Relaxed structures: P-4m2 AlInAs2(001) [zincblende (100)] on Fm-3m CrN(100)

2 cells of AlInAs2(001) on 2 of CrN(100), with [110] along [01-1]; the film is strained by +2.0% and −1.5% in the plane and −0.2% along its normal. The learned potential PET-MAD placed the film on the substrate, for up to three pairs of terminations. DFT then relaxed up to 6 Å on each side of the interface, with the rest of the substrate held and the rest of the film rigid, and the same atoms of each slab alone.

The interface (8 Al, 16 As, 44 Cr, 8 In and 44 N atoms), relaxed in r2SCAN+rVV10:
120
Lattice="0 5.7655 0 -5.9706 0 0 0 0 57.6" pbc="T T F"
N -4.478 0.397 6.602
N -1.493 0.397 6.602
Cr -2.985 1.839 6.602
Cr 0 1.839 6.602
N -4.478 3.28 6.602
N -1.493 3.28 6.602
Cr -2.985 4.721 6.602
Cr 0 4.721 6.602
Cr -4.478 0.502 8.675
Cr -1.493 0.502 8.675
N -2.985 1.943 8.675
N 0 1.943 8.675
Cr -4.478 3.385 8.675
Cr -1.493 3.385 8.675
N -2.985 4.826 8.675
N 0 4.826 8.675
N -4.478 0.606 10.747
N -1.493 0.606 10.747
Cr -2.985 2.048 10.747
Cr 0 2.048 10.747
N -4.478 3.489 10.747
N -1.493 3.489 10.747
Cr -2.985 4.93 10.747
Cr 0 4.93 10.747
Cr -4.478 0.711 12.819
Cr -1.493 0.711 12.819
N -2.985 2.152 12.819
N 0 2.152 12.819
Cr -4.478 3.593 12.819
Cr -1.493 3.593 12.819
N -2.985 5.035 12.819
N 0 5.035 12.819
N -4.478 0.815 14.892
N -1.493 0.815 14.892
Cr -2.985 2.256 14.892
Cr 0 2.256 14.892
N -4.478 3.698 14.892
N -1.493 3.698 14.892
Cr -2.985 5.139 14.892
Cr 0 5.139 14.892
Cr -4.478 0.919 16.964
Cr -1.493 0.919 16.964
N -2.985 2.361 16.964
N 0 2.361 16.964
Cr -4.478 3.802 16.964
Cr -1.493 3.802 16.964
N -2.985 5.244 16.964
N 0 5.244 16.964
N -4.478 1.024 19.036
N -1.493 1.024 19.036
Cr -2.985 2.465 19.036
Cr 0 2.465 19.036
N -4.478 3.906 19.036
N -1.493 3.906 19.036
Cr -2.985 5.348 19.036
Cr 0 5.348 19.036
Cr -4.478 1.128 21.109
Cr -1.493 1.128 21.109
N -2.985 2.57 21.109
N 0 2.57 21.109
Cr -4.478 4.011 21.109
Cr -1.493 4.011 21.109
N -2.985 5.452 21.109
N 0 5.452 21.109
N -4.476 4.115 23.146
N -4.48 1.234 23.156
N -1.49 1.232 23.183
Cr -2.986 2.67 23.186
Cr 0 2.674 23.156
N -1.495 4.116 23.159
Cr -2.984 5.56 23.158
Cr 0 5.552 23.189
Cr -4.474 4.238 25.219
Cr -1.491 1.345 25.26
Cr -4.48 1.35 25.259
N -2.983 2.778 25.26
N -0.007 2.761 25.262
Cr -1.496 4.229 25.253
N -2.979 5.654 25.258
N -0.002 5.663 25.257
Cr -5.943 2.929 27.214
N -4.474 4.323 27.212
Cr -3.011 5.727 27.222
N -4.482 1.44 27.269
N -1.489 1.441 27.34
N -1.496 4.325 27.275
Cr -3.019 2.926 27.361
Cr -5.936 5.711 27.362
In -1.513 1.393 29.581
As -3.259 3.14 30.081
As -5.7 5.449 30.082
Al -4.482 1.413 31.456
Al -1.495 4.294 31.469
As -0.015 2.837 32.829
As -2.977 5.754 32.828
In -1.496 1.414 34.419
In -4.481 4.297 34.419
As -2.989 2.856 36.017
As -0.003 5.738 36.017
Al -4.481 1.414 37.363
Al -1.496 4.297 37.363
As -0.003 2.856 38.709
As -2.989 5.738 38.709
In -1.496 1.414 40.307
In -4.481 4.297 40.307
As -2.989 2.856 41.905
As -0.003 5.738 41.905
Al -4.481 1.414 43.251
Al -1.496 4.297 43.251
As -0.003 2.856 44.596
As -2.989 5.738 44.596
In -1.496 1.414 46.195
In -4.481 4.297 46.195
As -2.997 2.871 47.789
As -5.963 5.725 47.79
Al -4.483 1.419 49.153
Al -1.499 4.301 49.165
As -2.717 0.262 50.583
As -0.275 2.575 50.578
In -4.482 4.301 50.784

The strained slab of P-4m2 AlInAs2(001) [zincblende (100)] alone (8 Al, 16 As and 8 In atoms), relaxed in r2SCAN+rVV10:
32
Lattice="0 5.7655 0 -5.9706 0 0 0 0 34.56" pbc="T T F"
In -1.49 1.428 6.709
As -3.243 3.149 7.002
As -5.707 5.473 7
Al -4.475 1.428 8.421
Al -1.489 4.311 8.441
As -0.001 2.858 9.796
As -2.978 5.764 9.796
In -1.489 1.429 11.388
In -4.475 4.311 11.388
As -2.982 2.87 12.987
As -5.967 5.753 12.987
Al -4.475 1.429 14.332
Al -1.489 4.311 14.332
As -5.967 2.87 15.678
As -2.982 5.753 15.678
In -1.489 1.429 17.276
In -4.475 4.311 17.276
As -2.982 2.87 18.875
As -5.967 5.753 18.875
Al -4.475 1.429 20.22
Al -1.489 4.311 20.22
As -5.967 2.87 21.566
As -2.982 5.753 21.566
In -1.489 1.429 23.164
In -4.475 4.311 23.164
As -2.99 2.885 24.759
As -5.957 5.739 24.759
Al -4.476 1.433 26.123
Al -1.492 4.315 26.135
As -0.268 2.589 27.548
As -2.71 0.277 27.552
In -4.475 4.316 27.754
